Relaxed structures from a DFT study of Rh on Ga's site in GaAlAs2 (P-4m2)

They can include metastable forms and reference structures, such as a clean host or a free molecule. Learned potentials proposed many of the starting structures, and made any amorphous part.

A periodic cell (Al12As24Ga11Rh), relaxed in r2SCAN:
48
Lattice="-4.0142 -8.0284 -5.6691 4.0142 -8.0284 5.6691 -8.0284 4.0142 5.6691" pbc="T T T"
Al -1.975 -10.037 -2.757
Al -6.009 -6.03 -2.798
Al -1.968 -6.008 -2.759
As -1.986 -12.086 -1.415
As -6.033 -8.023 -1.389
As -1.988 -8.024 -1.371
As -6.079 -4.008 -1.404
As -2.028 -3.966 -1.403
Ga -3.991 -12.059 0.006
Ga -4.018 -8.023 0.024
Ga -8.154 -4.011 -0.003
Ga -4.047 -3.997 0.017
Ga -0.012 -3.902 0.013
As -4.014 -10.05 1.423
As 0.001 -10.092 1.391
As -8.055 -6.016 1.424
As -4.016 -6.014 1.433
As -0.006 -5.977 1.393
As -8.04 -2.004 1.42
As -3.991 -1.988 1.431
As 0.056 -14.155 1.507
As 0.053 -1.894 1.502
Al -1.996 -10.056 2.824
Al -6.052 -10.047 2.793
Al -6.037 -6.024 2.823
Al -1.992 -6.017 2.827
Al -6.022 -1.992 2.818
Al -1.991 -1.989 2.866
As 2.102 -8.034 4.116
As -6.204 -12.048 4.236
As -6.009 -8.054 4.213
As -1.943 -8.041 4.218
As -6.026 -4.01 4.221
As -1.982 -4.021 4.242
As -6.052 0.023 4.227
Ga -3.977 -8.059 5.62
Ga 0.105 -8.03 5.646
Ga -4.011 -4.014 5.631
Ga -7.998 -8.145 5.667
Rh 3.917 -8.022 5.687
Ga -8.005 -4.013 5.682
Ga -4.047 0.019 5.659
As -4.011 -6.042 7.019
As -4.023 -2.003 7.038
As 0.025 -6.028 7.099
Al -6.01 -6.051 8.427
Al -6.018 -1.986 8.437
Al -2.032 -6.024 8.457

A periodic cell (Al12As24Ga11Rh, atomic moments summing to 1.4 μB), relaxed in r2SCAN:
48
Lattice="-4.0142 -8.0284 -5.6691 4.0142 -8.0284 5.6691 -8.0284 4.0142 5.6691" pbc="T T T"
Rh -4.011 -8.028 -5.663
Al -6.043 -6.029 -2.822
As -2.018 -12.055 -1.436
As -6.034 -8.026 -1.407
As -2.002 -8.026 -1.408
As -6.009 -4.008 -1.427
As -2.013 -4.001 -1.437
Ga -4.016 -8.025 0.003
Ga -8.027 -4.019 -0.014
Ga -4.009 -4.004 0.002
As -0.012 -14.121 1.444
As 0.006 -10.057 1.416
As -4.011 -10.04 1.411
As -8.024 -6.02 1.419
As -4.015 -6.017 1.418
As 0 -5.998 1.413
As -8.023 -2.01 1.413
As -4.017 -1.996 1.417
As 0.006 -1.938 1.444
Al -6.018 -10.057 2.824
Al -2.005 -10.04 2.826
Al -10.016 -6.011 2.844
Al -6.023 -6.026 2.832
Al -2.008 -6.018 2.827
Al -10.021 -2.018 2.835
Al -6.023 -2.005 2.829
Al -2.019 -1.991 2.842
As -6.023 -8.046 4.23
As -2.012 -8.031 4.23
As -6.02 -4.016 4.237
As -2.004 -4.015 4.235
As -6.019 0.01 4.233
As -6.04 -12.049 4.266
As 2.031 -8.025 4.269
Ga -8.032 -8.078 5.643
Ga -8.026 0.048 5.645
Ga -4.016 -8.037 5.655
Ga 0.003 -8.029 5.65
Ga -8.019 -4.011 5.665
Ga -4.01 -4.015 5.66
Ga 0 -4.018 5.665
Ga -4.027 -0.002 5.678
As -4.012 -6.026 7.073
As -0.003 -6.024 7.081
As -4.016 -2.016 7.086
Al -6.011 -6.01 8.492
Al -2.008 -6.011 8.489
Al -6.02 -2.016 8.493

A periodic cell (Al12As24Ga11Rh, charge +2), relaxed in r2SCAN:
48
Lattice="-4.0142 -8.0284 -5.6691 4.0142 -8.0284 5.6691 -8.0284 4.0142 5.6691" pbc="T T T"
Rh -4.006 -8.029 -5.614
Al -6.065 -6.041 -2.832
As -2.025 -12.029 -1.422
As -6.014 -8.036 -1.428
As -2.017 -8.039 -1.415
As -6.039 -4.018 -1.437
As -2.038 -4.034 -1.445
Ga -4.027 -12.022 0.003
Ga -4.021 -8.03 0.009
Ga -8.03 -4.026 0.035
Ga -4.035 -4.032 -0.004
As -0.023 -14.053 1.369
As -4.022 -10.041 1.437
As -8.017 -6.042 1.41
As -4.003 -6.026 1.413
As 0.018 -6.039 1.436
As -8.022 -1.998 1.405
As -4.021 -2.018 1.403
As -0.009 -2.018 1.361
As 0.01 -10.027 1.451
Al -6.051 -9.999 2.82
Al -2.013 -10.038 2.835
Al -10.012 -6.003 2.813
Al -6.005 -6.013 2.816
Al -2 -6.014 2.822
Al -10.017 -2.046 2.807
Al -6.02 -2.027 2.814
Al -2.04 -1.997 2.823
As -5.995 -8.016 4.236
As -1.975 -8.024 4.228
As -6.021 -4.019 4.228
As -1.99 -4.01 4.223
As -6.017 -0.018 4.222
As -6.112 -12.037 4.299
As 2.099 -8.025 4.32
Ga -8.013 -7.973 5.599
Ga -8.015 -4.021 5.641
Ga -4.009 -3.996 5.631
Ga -8.031 -0.059 5.594
Ga -4.015 -0.004 5.647
Ga -3.982 -8.026 5.655
Ga -0.01 -8.021 5.719
As -4.014 -6.003 7.049
As -0.03 -5.989 7.102
As -4.009 -2.009 7.064
Al -5.977 -6.054 8.488
Al -2.06 -6.052 8.492
Al -5.977 -1.969 8.491

A periodic cell (Al12As24Ga11Rh, charge -2), relaxed in r2SCAN:
48
Lattice="-4.0142 -8.0284 -5.6691 4.0142 -8.0284 5.6691 -8.0284 4.0142 5.6691" pbc="T T T"
Al -1.992 -10.048 -2.807
Al -6.02 -6.005 -2.823
Al -2.027 -6.016 -2.823
As -2.013 -12.082 -1.439
As -6.04 -8.011 -1.402
As -1.984 -8.027 -1.411
As -5.986 -3.987 -1.42
As -1.983 -3.973 -1.437
Ga -8.037 -4.01 -0.054
Ga -0.03 -12.195 0.032
Ga -8.036 -8.039 0.027
Ga -4.006 -8.025 -0.006
Ga 0.004 -8.025 0.013
Ga -3.984 -3.981 -0.005
As 0.007 -10.084 1.394
As -4.017 -10.04 1.401
As -8.026 -6.009 1.421
As -4.024 -6.011 1.414
As -0.017 -5.966 1.38
As -8.039 -2.016 1.423
As -4.001 -1.975 1.415
As -0.026 -14.228 1.471
As 0.053 -1.848 1.466
Al -6.008 -10.117 2.844
Al -2.001 -10.032 2.817
Al 2.002 -9.977 2.831
Al 1.963 -6.07 2.822
Al -6.035 -6.045 2.842
Al -2.013 -6.016 2.821
Al -6.019 -1.99 2.825
Al -1.972 -1.969 2.827
As -6.055 -8.074 4.236
As -2.05 -8.025 4.226
As 2.02 -8.012 4.249
As -6.025 -4.014 4.234
As -2.013 -4.007 4.226
As -6.009 0.022 4.237
As -6.03 -12.077 4.269
Ga 0.018 -8.024 5.589
Ga -4.048 -8.041 5.66
Ga -4.011 -4.026 5.665
Ga 0.001 -4.035 5.658
Ga -8.01 0.137 5.691
As -4.009 -6.031 7.088
As 0.015 -6.045 7.066
As -4.024 -2.03 7.103
Al -1.969 -5.98 8.489
Rh -4.025 -4.023 11.296

A periodic cell (Al12As24Ga11Rh, charge -2, atomic moments summing to 1.4 μB), relaxed in r2SCAN:
48
Lattice="-4.0142 -8.0284 -5.6691 4.0142 -8.0284 5.6691 -8.0284 4.0142 5.6691" pbc="T T T"
Al -2.016 -10.068 -2.802
Al -5.965 -6.002 -2.842
Al -2.011 -5.981 -2.799
As -1.99 -12.091 -1.421
As -6.023 -8.019 -1.428
As -1.992 -8.024 -1.428
As -6.02 -4 -1.41
As -1.987 -3.968 -1.408
Ga -0.007 -12.139 0.044
Ga -4.004 -8.028 -0.011
Ga -0.005 -8.029 0
Ga -8.092 -4.002 -0.043
Ga -4 -3.987 0.004
Ga -0.001 -3.93 0.054
As -0.008 -10.063 1.38
As -4.015 -10.039 1.408
As -8.046 -6.01 1.419
As -4.02 -6.017 1.418
As -0.014 -6.006 1.388
As -8.037 -2.007 1.427
As -3.99 -1.982 1.426
As 0.054 -14.12 1.46
As 0.047 -1.942 1.462
Al -6.02 -10.086 2.84
Al -1.998 -10.041 2.821
Al 1.983 -10.019 2.804
Al 1.981 -6.053 2.808
Al -6.039 -6.031 2.829
Al -2.003 -6.025 2.826
Al -6.015 -1.984 2.823
Al -1.953 -2.01 2.831
As -6.042 -8.049 4.228
As -2.013 -8.035 4.232
As 2.034 -8.038 4.162
As -6.024 -4.009 4.231
As -2.009 -4.024 4.247
As -6.037 0.02 4.24
As -6.118 -12.045 4.276
Ga 0.065 -8.027 5.604
Ga -4.027 -8.041 5.65
Rh 3.929 -8.031 5.67
Ga -4.016 -4.025 5.672
Ga 0.016 -4.039 5.666
Ga -4.02 0.009 5.662
As -4.012 -6.038 7.08
As 0.026 -6.042 7.09
As -4.018 -2.005 7.077
Al -1.989 -5.978 8.506

A periodic cell (Al12As24Ga11Rh, charge -4), relaxed in r2SCAN:
48
Lattice="-4.0142 -8.0284 -5.6691 4.0142 -8.0284 5.6691 -8.0284 4.0142 5.6691" pbc="T T T"
Al -5.943 -5.968 -2.879
Al -2.076 -10.064 -2.849
Al -2.061 -5.953 -2.828
As -6.018 -8.001 -1.452
As -2.001 -8.01 -1.461
As -2.018 -12.077 -1.423
As -5.972 -3.975 -1.416
As -1.95 -3.971 -1.393
Ga -8.03 -3.983 -0.051
Ga -8.009 -8.026 0.013
Ga -4 -8.017 -0.021
Ga -0.034 -8.01 0.005
Ga -3.969 -3.96 -0.002
Ga -0.064 -12.1 0.091
Ga 0.01 -3.921 0.119
As 0.033 -14.107 1.403
As -4.042 -10.022 1.405
As -0.023 -10.013 1.406
As -8.042 -5.998 1.429
As -4.03 -5.999 1.417
As -0.016 -6.019 1.423
As -8.041 -1.999 1.449
As -3.994 -1.967 1.431
As 0.026 -1.859 1.366
Al -2.025 -10.012 2.825
Al -6.045 -6.037 2.85
Al -2.022 -6.03 2.84
Al -6.011 -1.973 2.84
Al -1.92 -2.002 2.796
Al -6.028 -10.092 2.903
Al 1.964 -9.977 2.866
Al 1.973 -6.11 2.891
As -6.037 -4.005 4.247
As -2.033 -4.014 4.24
As -6.011 -12.051 4.275
As 2.105 -8.058 4.279
As -6.086 -8.033 4.27
As -2.072 -8.025 4.254
As -6.023 0.017 4.276
Rh -7.975 -11.977 5.597
Ga 0.063 -8.026 5.56
Ga -4.067 -8.022 5.681
Ga -4.023 -4.025 5.7
Ga -0.007 -4.038 5.668
As 0.026 -6.052 7.072
As -4.019 -6.029 7.132
As -4.025 -2.011 7.126
Al -1.954 -5.97 8.537

A periodic cell (Al12As24Ga11Rh, charge -3, atomic moments summing to 0.7 μB), relaxed in r2SCAN:
48
Lattice="-4.0142 -8.0284 -5.6691 4.0142 -8.0284 5.6691 -8.0284 4.0142 5.6691" pbc="T T T"
Al -5.961 -5.992 -2.864
Al -2.044 -10.062 -2.836
Al -2.044 -5.98 -2.833
As -2.006 -12.081 -1.431
As -6.029 -8.009 -1.436
As -1.993 -8.019 -1.449
As -5.975 -3.986 -1.426
As -1.964 -3.975 -1.416
Ga -8.026 -3.989 -0.057
Ga -8.02 -8.025 0.014
Ga -4.001 -8.017 -0.027
Ga -0.018 -8.024 0
Ga -3.977 -3.975 -0.009
Ga -0.039 -12.146 0.069
Ga 0.012 -3.909 0.075
As 0.021 -14.179 1.413
As -4.016 -10.027 1.389
As -0.007 -10.049 1.393
As -8.038 -5.998 1.421
As -4.027 -6.007 1.411
As -0.015 -6.004 1.398
As -8.035 -2.002 1.434
As -4 -1.979 1.424
As 0.02 -1.881 1.424
Al -2.007 -10.024 2.818
Al 1.977 -9.981 2.848
Al -6.041 -6.034 2.84
Al -2.017 -6.025 2.827
Al -6.016 -1.973 2.833
Al -1.953 -2.001 2.816
Al -5.997 -10.09 2.854
Al 1.971 -6.091 2.851
As -6.067 -8.046 4.247
As -2.064 -8.027 4.238
As -6.029 -4.003 4.237
As -2.025 -4.019 4.241
As -6.011 -12.037 4.267
As 2.031 -8.04 4.256
As -6.019 0.028 4.257
Ga 0.025 -8.03 5.587
Ga -4.059 -8.026 5.669
Ga -4.019 -4.025 5.684
Ga 0.003 -4.042 5.661
As -4.016 -6.025 7.113
As 0.021 -6.048 7.078
As -4.018 -2.014 7.109
Al -1.966 -5.959 8.52
Rh -4.004 -4.019 11.254

A periodic cell (Al12As24Ga11Rh, charge -1, atomic moments summing to 0.7 μB), relaxed in r2SCAN:
48
Lattice="-4.0142 -8.0284 -5.6691 4.0142 -8.0284 5.6691 -8.0284 4.0142 5.6691" pbc="T T T"
Al -5.999 -6.024 -2.826
As -1.991 -12.089 -1.441
As -6.029 -8.018 -1.404
As -1.976 -8.023 -1.398
As -6.018 -4.006 -1.422
As -2 -3.966 -1.43
Ga -4.003 -8.03 0
Ga -8.088 -4.014 -0.049
Ga -4.005 -3.992 0.001
As 0.006 -10.089 1.378
As -4.008 -10.05 1.404
As -8.031 -6.011 1.412
As -4.013 -6.018 1.414
As -0.008 -5.967 1.374
As -8.025 -2.014 1.407
As -3.989 -1.981 1.414
As 0.045 -14.177 1.485
As 0.064 -1.883 1.489
Al -6.02 -10.094 2.816
Al -1.992 -10.049 2.812
Al -6.029 -6.034 2.822
Al -1.995 -6.019 2.814
Al -6.013 -1.991 2.813
Al -1.977 -1.982 2.84
Al -9.995 -6.027 2.883
Al -10.001 -1.995 2.873
As -6.021 -8.066 4.209
As -2.001 -8.036 4.212
As 2.028 -8.024 4.156
As -6.014 -4.013 4.22
As -1.99 -4.016 4.225
As -6.025 0.027 4.218
As -6.122 -12.059 4.271
Ga -4.012 -8.048 5.634
Ga 0.053 -8.029 5.603
Ga -4.002 -4.018 5.644
Ga -8.016 -8.156 5.666
Rh 3.919 -8.033 5.676
Ga -8.005 -4.01 5.673
Ga 0.022 -4.035 5.654
Ga -4.031 0.009 5.665
Ga -8.02 0.127 5.671
As -4.002 -6.035 7.049
As 0.027 -6.038 7.074
As -4.013 -2.011 7.061
Al -6.021 -6.007 8.448
Al -6.038 -2.023 8.446
Al -1.991 -5.986 8.473

A periodic cell (Al12As24Ga11Rh, charge -1, atomic moments summing to 2.1 μB), relaxed in r2SCAN:
48
Lattice="-4.0142 -8.0284 -5.6691 4.0142 -8.0284 5.6691 -8.0284 4.0142 5.6691" pbc="T T T"
Rh -4.007 -8.028 -5.657
Al -2.021 -10.052 -2.847
Al -6.005 -6.007 -2.847
Al -2.022 -6.006 -2.846
As -2.003 -12.054 -1.425
As -6.021 -8.025 -1.437
As -2.004 -8.028 -1.444
As -6.013 -4.004 -1.423
As -1.996 -4.007 -1.424
Ga -0.004 -12.052 0.015
Ga -4.007 -8.026 -0.016
Ga -0.006 -8.031 -0.01
Ga -8.04 -4.008 -0.024
Ga -4.003 -4 -0.004
Ga -0.001 -4.005 0.019
As 0.002 -14.053 1.415
As -4.011 -10.033 1.406
As 0.002 -10.029 1.419
As -8.029 -6.018 1.413
As -4.014 -6.02 1.412
As 0 -6.033 1.417
As -8.03 -2.009 1.421
As -4.011 -1.998 1.419
As 0.001 -2.005 1.417
Al -6.013 -10.054 2.837
Al -2.007 -10.033 2.828
Al 2.004 -10.02 2.844
Al -6.025 -6.025 2.827
Al -2.007 -6.026 2.83
Al 2.003 -6.045 2.845
Al -6.019 -2.001 2.828
Al -1.991 -2.016 2.826
As -6.031 -8.031 4.235
As -2.022 -8.03 4.24
As -6.023 -4.014 4.236
As -2.016 -4.023 4.246
As -6.027 0 4.242
As -6.04 -12.043 4.253
As 2.036 -8.034 4.261
Ga 0.015 -8.028 5.641
Ga -4.027 -8.032 5.666
Ga -4.018 -4.02 5.677
Ga 0.003 -4.023 5.663
Ga -4.014 -0.001 5.662
As -4.017 -6.029 7.092
As 0.003 -6.027 7.085
As -4.016 -2.007 7.09
Al -1.999 -6.007 8.509

A periodic cell (Al12As24Ga11Rh, charge +1, atomic moments summing to 0.7 μB), relaxed in r2SCAN:
48
Lattice="-4.0142 -8.0284 -5.6691 4.0142 -8.0284 5.6691 -8.0284 4.0142 5.6691" pbc="T T T"
Al -6.047 -6.048 -2.861
As -5.981 -4.024 -1.464
As -2.013 -4.033 -1.462
As -2.038 -12.025 -1.436
As -6.021 -8.035 -1.431
As -2.016 -8.035 -1.427
Ga -8.018 -8.042 0.009
Ga -4.02 -8.031 -0.002
Ga -7.947 -4.027 0.004
Ga -4.002 -4.026 -0.019
As -0.02 -14.102 1.349
As 0 -1.969 1.345
As -4.026 -10.041 1.427
As 0.003 -10.027 1.44
As -7.999 -6.031 1.414
As -4.008 -6.023 1.406
As 0.009 -6.024 1.427
As -8.007 -2.009 1.407
As -4.029 -2.019 1.398
Al -2.017 -10.032 2.828
Al -10.017 -5.998 2.795
Al -6.001 -6.021 2.83
Al -2.011 -6.014 2.821
Al -10.025 -2.045 2.788
Al -6.014 -2.024 2.829
Al -2.026 -1.986 2.8
Al -6.028 -10.034 2.858
As -6.014 -8.022 4.249
As -2.038 -8.021 4.23
As -6.015 -4.02 4.24
As -2.003 -4.001 4.214
As -5.997 -0.017 4.236
As -5.996 -12.046 4.337
As 1.981 -8.021 4.347
Ga -8.037 -8.001 5.615
Ga -8.023 -4.016 5.644
Ga -8.02 -0.025 5.601
Ga -4.018 -8.017 5.681
Ga -0.079 -8.025 5.695
Ga -4.004 -4.005 5.655
Ga -0.022 -4.002 5.666
As -4.012 -6 7.092
As -0.036 -6 7.095
As -4.008 -2.023 7.102
Al -6.004 -6.02 8.514
Al -2.031 -6.025 8.528
Al -6.007 -1.995 8.514
Rh -4.012 -4.017 11.294

A periodic cell (Al24As48Ga23Rh, charge +1, atomic moments summing to 0.7 μB), relaxed in r2SCAN:
96
Lattice="8.0284 0 -11.3381 4.0142 12.0426 -5.6691 8.0284 4.0142 11.3381" pbc="T T T"
As 10.056 8.048 -12.799
As 14.051 12.047 -12.754
As 10.037 12.05 -12.763
Ga 12.041 8.032 -11.354
Ga 12.041 12.042 -11.336
As 7.962 2.011 -9.951
As 8.031 6.031 -9.941
As 12.034 6.022 -9.936
As 8.04 10.032 -9.934
As 12.045 10.033 -9.924
As 16.078 14.066 -9.897
Al 10.017 1.982 -8.527
Al 10.031 6.007 -8.522
Al 10.041 10.018 -8.513
Al 14.048 10.033 -8.509
Al 14.058 14.05 -8.504
As 6.004 4.009 -7.077
As 10.018 4 -7.108
As 6.035 7.998 -7.104
As 10.042 8.01 -7.098
As 14.041 8.025 -7.099
As 5.974 11.968 -7.082
As 10.02 12.033 -7.108
As 14.042 12.042 -7.098
Ga 8.022 4.003 -5.675
Ga 12.035 3.999 -5.682
Ga 8.04 8.008 -5.682
Ga 12.046 8.019 -5.669
Ga 8.027 12.022 -5.658
Ga 12.031 12.045 -5.68
Ga 16.048 12.042 -5.677
As 8.032 6.012 -4.252
As 8.043 10.018 -4.256
As 12.038 10.039 -4.26
As 16.052 10.041 -4.252
As 4.034 10.062 -4.344
As 12.031 14.052 -4.257
As 16.047 14.053 -4.255
As 3.993 1.988 -4.231
As 8.029 2.006 -4.244
As 4.012 6.015 -4.242
As 12.046 6.002 -4.24
Al 6.045 10.059 -2.852
Al 14.041 10.051 -2.852
Al 18.061 14.09 -2.872
Al 6.015 2.004 -2.839
Al 6.025 6.015 -2.843
Al 10.037 6.016 -2.838
Al 14.066 6.039 -2.825
Al 10.044 10.033 -2.838
Al 18.057 10.037 -2.847
Al 14.035 14.058 -2.843
As 1.999 4.008 -1.426
As 6.023 4.011 -1.428
As 10.051 4.017 -1.422
As 6.009 8.038 -1.449
As 10.027 8.028 -1.432
As 14.027 8.051 -1.434
As 10.032 12.043 -1.431
As 14.046 12.051 -1.435
As 14.13 4.021 -1.348
Rh 0.04 0.033 0.025
Ga 4.011 4.009 -0.012
Ga 8.029 4.02 0.001
Ga 12.047 4.032 0.03
Ga 8.02 8.04 -0.02
Ga 12.023 8.042 -0.006
Ga 16.034 8.057 -0.034
Ga 8.045 12.049 0.009
Ga 12.038 12.039 -0.013
Ga 16.062 12.06 -0.039
As 3.996 2 1.406
As 8.01 6.036 1.411
As 12.018 6.045 1.427
As 8.026 10.04 1.417
As 12.04 10.043 1.419
As 12.05 14.051 1.402
Al 6.009 2.002 2.821
Al 6.006 6.021 2.823
Al 10.009 6.032 2.832
Al 14.005 6.033 2.848
Al 10.032 10.033 2.826
Al 14.053 10.014 2.818
Al 10.079 14.043 2.85
Al 14.054 13.998 2.803
As 6.006 4.011 4.232
As 10.024 4.021 4.238
As 10.024 8.034 4.249
As 10.03 12.036 4.245
Ga 12.05 12.012 5.634
Ga 8.015 4.015 5.652
Ga 12.03 4.011 5.66
Ga 8.014 8.039 5.66
Ga 12.014 8.023 5.681
As 8.017 6.023 7.076
Al 9.993 6.011 8.514

A periodic cell (Al24As48Ga23Rh, atomic moments summing to 1.4 μB), relaxed in r2SCAN:
96
Lattice="8.0284 0 -11.3381 4.0142 12.0426 -5.6691 8.0284 4.0142 11.3381" pbc="T T T"
Al 10.06 10.067 -14.195
As 10.049 8.039 -12.782
As 10.031 12.043 -12.747
As 14.06 12.045 -12.743
Ga 12.042 8.033 -11.343
Ga 12.043 12.043 -11.334
As 7.974 1.949 -9.895
As 8.027 5.999 -9.926
As 12.039 6.017 -9.929
As 8.039 10.018 -9.935
As 12.046 10.036 -9.915
As 16.064 14.059 -9.908
Al 10.015 1.986 -8.513
Al 10.034 6.014 -8.515
Al 10.035 10.034 -8.51
Al 14.054 10.04 -8.505
As 6.008 4.026 -7.075
As 10.02 4.005 -7.104
As 6.03 8.022 -7.1
As 10.03 8.025 -7.104
As 14.047 8.031 -7.098
As 5.979 11.973 -7.078
As 10.031 12.039 -7.095
As 14.056 12.046 -7.09
Ga 8.022 4.006 -5.668
Ga 12.03 4.011 -5.68
Ga 8.031 8.028 -5.673
Ga 12.035 8.031 -5.685
Ga 4.034 8.069 -5.67
Ga 8.01 12.022 -5.677
Ga 12.043 12.047 -5.675
Ga 16.068 12.051 -5.669
As 8.026 6.019 -4.253
As 12.02 6.025 -4.269
As 12.049 10.036 -4.257
As 16.058 10.038 -4.252
As 4.087 10.106 -4.252
As 12.043 14.052 -4.252
As 16.072 14.066 -4.257
As 3.996 2.002 -4.232
As 8.027 2.004 -4.24
As 4.015 6.044 -4.243
As 8.045 10.029 -4.244
Al 14.029 6.041 -2.865
Al 6.013 2.006 -2.832
Al 10.038 2.012 -2.831
Al 6.024 6.022 -2.834
Al 10.028 6.025 -2.837
Al 6.062 10.034 -2.806
Al 10.049 10.033 -2.837
Al 14.052 10.038 -2.841
Al 14.059 14.058 -2.846
As 1.994 3.999 -1.426
As 6.01 4.014 -1.422
As 10.035 4.021 -1.423
As 14.084 4.068 -1.427
As 6.031 8.02 -1.408
As 10.037 8.03 -1.422
As 14.044 8.03 -1.428
As 10.037 12.041 -1.428
As 14.053 12.047 -1.436
Ga 4 3.999 -0.001
Ga 8.023 4.017 -0.003
Ga 12.061 4.031 -0.016
Ga 8.039 8.028 0.011
Ga 12.04 8.03 -0.001
Ga 16.041 7.983 0.003
Ga 8.042 12.049 0.011
Ga 12.045 12.043 -0.011
Ga 16.063 12.028 -0.022
Ga 16.048 16.053 0.005
As 4.002 1.989 1.417
As 8.027 6.019 1.425
As 12.038 6.026 1.421
As 8.039 10.04 1.429
As 12.042 10.04 1.416
As 12.043 14.05 1.406
Al 6.016 2.005 2.826
Al 6.014 6.022 2.829
Al 10.035 6.027 2.834
Al 14.048 10.031 2.829
Al 10.045 10.05 2.843
Al 14.056 14.022 2.803
Al 10.055 14.083 2.842
Al 14.017 6.029 2.865
As 6.012 4.013 4.239
As 10.037 4.019 4.242
As 10.033 8.036 4.247
As 10.05 12.066 4.25
Ga 8.024 4.015 5.655
Ga 8.023 8.032 5.664
Ga 12.026 8.037 5.683
As 8.019 6.021 7.079
Al 10.002 5.99 8.519
Al 10.033 10.033 8.501
Rh 8.028 4.021 11.332

A periodic cell (Al24As48Ga23Rh, charge +2), relaxed in r2SCAN:
96
Lattice="8.0284 0 -11.3381 4.0142 12.0426 -5.6691 8.0284 4.0142 11.3381" pbc="T T T"
As 10.041 8.044 -12.77
As 10.031 12.044 -12.734
As 14.058 12.048 -12.734
Ga 12.036 8.041 -11.337
Ga 12.046 12.042 -11.319
As 8.027 1.955 -9.971
As 8.032 6.01 -9.917
As 12.045 6.029 -9.927
As 8.02 10.04 -9.902
As 12.031 10.036 -9.91
As 16.062 14.062 -9.899
Al 10.067 1.98 -8.499
Al 10.044 6.013 -8.512
Al 10.031 10.018 -8.492
Al 14.042 10.034 -8.506
Al 14.052 14.044 -8.492
As 6.029 4.004 -7.099
As 10.019 4.005 -7.101
As 6.036 8.01 -7.092
As 10.042 8.007 -7.083
As 14.046 8.031 -7.095
As 10.018 12.042 -7.107
As 14.029 12.037 -7.092
As 5.971 12.04 -7.034
Ga 8.024 3.999 -5.667
Ga 12.048 3.997 -5.684
Ga 8.043 8.014 -5.667
Ga 12.056 8.02 -5.662
Ga 12.026 12.045 -5.665
Ga 16.034 12.035 -5.675
Ga 8.053 12.041 -5.625
As 8.04 6.009 -4.255
As 8.031 10.023 -4.25
As 12.036 10.032 -4.256
As 16.051 10.037 -4.252
As 4.021 10.085 -4.299
As 12.037 14.05 -4.251
As 4.005 1.999 -4.232
As 8.03 2.004 -4.238
As 4.018 6.024 -4.247
As 12.043 5.994 -4.247
As 16.048 14.038 -4.247
Al 6.02 2.02 -2.828
Al 6.035 6.026 -2.845
Al 10.042 6.024 -2.833
Al 14.071 6.051 -2.849
Al 10.043 10.036 -2.834
Al 14.043 10.045 -2.849
Al 6.055 10.063 -2.82
Al 18.055 10.052 -2.849
Al 10.043 14.049 -2.83
Al 14.035 14.05 -2.833
Al 18.033 14.082 -2.83
As 2.025 4.031 -1.424
As 6.037 4.028 -1.423
As 10.052 4.016 -1.428
As 14.099 4.019 -1.367
As 6.001 8.033 -1.435
As 10.03 8.033 -1.428
As 14.033 8.037 -1.428
As 10.033 12.041 -1.425
As 14.043 12.041 -1.427
Ga 16.056 8.051 -0.055
Ga 4.036 4.027 -0.001
Ga 8.041 4.017 0.009
Ga 12.02 4.015 0.049
Rh 16.053 4.015 -0.001
Ga 8.024 8.038 -0.014
Ga 12.027 8.039 -0.003
Ga 8.054 12.042 0.02
Ga 12.037 12.033 -0.01
Ga 16.04 12.047 -0.011
As 4.022 2.018 1.417
As 8.017 6.03 1.408
As 12.031 6.034 1.421
As 8.02 10.033 1.42
As 12.034 10.038 1.418
As 12.04 14.05 1.404
Al 6.018 6.029 2.829
Al 10.016 6.029 2.83
Al 14.013 5.994 2.842
Al 10.028 10.027 2.824
Al 14.04 10.021 2.818
Al 10.062 14.02 2.831
Al 14.018 14.015 2.831
As 6.019 4.018 4.233
As 10.024 4.019 4.235
As 10.028 8.031 4.245
As 10.02 12.032 4.249
Ga 12.042 12.018 5.622
Ga 8.02 4.017 5.653
Ga 12.013 4.013 5.672
Ga 8.018 8.042 5.658
Ga 12.026 8.023 5.657
As 8.028 6.023 7.073
Al 10.005 6.055 8.501
